Relaxed structures: Fm-3m Pt(110) on Fd-3m Ag2MoO4(110)

6 cells of Pt(110) on 1 of Ag2MoO4(110), with [1-1-1] along [1-10]; the film is strained by −4.2% and −4.2% in the plane and +8.2% along its normal. The learned potential PET-MAD placed the film on the substrate, for up to three pairs of terminations. DFT then relaxed up to 6 Å on each side of the interface, with the rest of the substrate held and the rest of the film rigid, and the same atoms of each slab alone.

The interface (Ag24Mo12O48Pt54), relaxed in r2SCAN+rVV10:
138
Lattice="6.5335 0 0 0 9.2398 0 0 0 46.08" pbc="T T F"
O 3.537 0.597 6.869
O 6.444 1.494 6.904
Ag 0.499 8.697 7.196
O 2.169 7.411 7.581
Mo 3.467 8.62 8.049
O 5.073 7.754 8.092
Ag 1.746 5.443 8.305
Mo 6.421 2.376 8.407
O 4.995 3.45 8.438
Ag 4.962 5.599 8.385
O 1.385 3.336 8.541
O 3.138 0.175 9.594
O 6.346 1.226 9.786
Ag 3.24 3.157 9.998
Ag 0.044 8.08 10.056
O 0.1 5.686 10.222
O 3.298 6.015 10.189
Ag 1.703 1.15 11.476
Ag 4.725 1.185 11.549
O 1.455 3.544 11.629
O 5.084 3.622 11.553
Mo 0.025 4.615 11.627
Mo 3.267 6.988 11.652
O 1.788 7.989 11.693
O 4.724 8.011 11.702
O 0 5.648 13.065
O 3.267 5.902 13.065
Ag 3.267 3.465 13.244
Ag 0 8.085 13.244
O 3.267 1.028 13.424
O 0 1.282 13.424
Mo 3.267 0 14.878
Mo 0 2.31 14.878
O 1.454 3.338 14.878
O 5.079 3.338 14.878
Ag 1.633 5.775 14.878
Ag 4.9 5.775 14.878
O 1.813 8.212 14.878
O 4.721 8.212 14.878
O 3.267 1.028 16.332
O 0 1.282 16.332
Ag 3.267 3.465 16.511
Ag 0 8.085 16.511
O 0 5.648 16.691
O 3.267 5.902 16.691
Ag 1.633 1.155 18.145
Ag 4.9 1.155 18.145
O 1.454 3.592 18.145
O 5.079 3.592 18.145
Mo 0 4.62 18.145
Mo 3.267 6.93 18.145
O 1.813 7.958 18.145
O 4.721 7.958 18.145
O 0 5.648 19.599
O 3.267 5.902 19.599
Ag 3.267 3.465 19.778
Ag 0 8.085 19.778
O 3.267 1.028 19.957
O 0 1.282 19.957
O 4.702 8.133 21.23
O 5.151 3.414 21.346
O 1.741 8.28 21.296
Mo 0 2.298 21.406
O 1.496 3.27 21.353
Ag 1.704 5.758 21.378
Ag 4.797 5.75 21.441
Mo 3.269 9.172 21.372
O 3.361 0.834 22.911
O 6.395 1.294 22.869
Ag 3.191 3.23 22.899
O 3.164 6.85 23.066
O 0.141 6.144 23.181
Ag 6.486 8.378 23.202
O 1.035 3.566 24.068
O 4.771 4.265 24.12
Mo 6.4 4.855 24.376
Mo 3.038 7.174 24.765
Ag 4.681 1.07 24.913
O 1.608 8.204 25.125
O 4.626 7.855 25.301
Ag 0.857 1.744 25.519
O 2.681 5.557 25.461
Ag 3.201 3.273 25.786
O 6.466 5.531 26.059
Pt 0.899 8.759 27.048
Pt 5.401 7.063 27.188
Pt 3.112 0.961 27.271
Pt 5.309 2.442 27.297
Pt 0.866 4.042 27.392
Pt 3.068 5.598 27.485
Pt 5.316 0.084 28.602
Pt 0.933 1.7 28.696
Pt 3.066 7.944 28.668
Pt 3.102 3.223 28.763
Pt 5.268 4.78 28.829
Pt 0.847 6.418 28.794
Pt 3.115 0.912 30.233
Pt 5.294 2.428 30.219
Pt 3.061 5.598 30.193
Pt 0.91 8.67 30.221
Pt 0.912 4.016 30.304
Pt 5.244 7.141 30.265
Pt 5.271 0.178 31.74
Pt 0.921 1.698 31.742
Pt 3.11 3.233 31.71
Pt 5.259 4.798 31.746
Pt 3.085 7.879 31.729
Pt 0.907 6.344 31.751
Pt 3.092 0.942 33.239
Pt 5.27 2.482 33.239
Pt 0.914 4.022 33.239
Pt 3.092 5.562 33.239
Pt 5.27 7.102 33.239
Pt 0.914 8.642 33.239
Pt 5.269 0.173 34.745
Pt 0.913 1.713 34.745
Pt 3.091 3.253 34.745
Pt 5.269 4.793 34.745
Pt 0.913 6.333 34.745
Pt 3.091 7.872 34.745
Pt 3.09 0.943 36.269
Pt 5.268 2.483 36.269
Pt 0.912 4.023 36.269
Pt 3.09 5.563 36.269
Pt 5.268 7.103 36.269
Pt 0.912 8.643 36.269
Pt 5.269 0.17 37.81
Pt 0.913 1.71 37.81
Pt 3.091 3.25 37.81
Pt 5.269 4.79 37.81
Pt 0.913 6.33 37.81
Pt 3.091 7.87 37.81
Pt 3.092 0.939 39.182
Pt 5.27 2.479 39.182
Pt 0.914 4.019 39.182
Pt 3.092 5.559 39.182
Pt 5.27 7.099 39.182
Pt 0.914 8.639 39.182

The strained slab of Fm-3m Pt(110) alone (Pt54), relaxed in r2SCAN+rVV10:
54
Lattice="6.5335 0 0 0 9.2398 0 0 0 25.6" pbc="T T F"
Pt 3.101 0.935 6.893
Pt 5.279 2.475 6.893
Pt 0.923 4.015 6.893
Pt 3.101 5.555 6.893
Pt 5.279 7.095 6.893
Pt 0.923 8.635 6.893
Pt 5.279 0.165 8.261
Pt 0.923 1.705 8.261
Pt 3.101 3.245 8.261
Pt 5.279 4.785 8.261
Pt 0.923 6.325 8.261
Pt 3.101 7.865 8.261
Pt 3.101 0.935 9.804
Pt 5.279 2.475 9.804
Pt 0.923 4.015 9.804
Pt 3.101 5.555 9.804
Pt 5.279 7.095 9.804
Pt 0.923 8.635 9.804
Pt 5.279 0.166 11.296
Pt 0.923 1.706 11.296
Pt 3.101 3.246 11.296
Pt 5.279 4.786 11.296
Pt 0.923 6.325 11.296
Pt 3.101 7.865 11.296
Pt 3.102 0.936 12.801
Pt 5.279 2.476 12.801
Pt 0.924 4.016 12.801
Pt 3.102 5.556 12.801
Pt 5.279 7.096 12.801
Pt 0.924 8.636 12.801
Pt 5.278 0.167 14.307
Pt 0.923 1.707 14.307
Pt 3.1 3.247 14.307
Pt 5.278 4.787 14.307
Pt 0.923 6.327 14.307
Pt 3.1 7.867 14.307
Pt 3.1 0.937 15.831
Pt 5.278 2.477 15.831
Pt 0.922 4.017 15.831
Pt 3.1 5.557 15.831
Pt 5.278 7.097 15.831
Pt 0.922 8.637 15.831
Pt 5.279 0.164 17.372
Pt 0.923 1.704 17.372
Pt 3.101 3.244 17.372
Pt 5.279 4.784 17.372
Pt 0.923 6.324 17.372
Pt 3.101 7.864 17.372
Pt 3.101 0.934 18.744
Pt 5.279 2.474 18.744
Pt 0.924 4.013 18.744
Pt 3.101 5.553 18.744
Pt 5.279 7.093 18.744
Pt 0.924 8.633 18.744
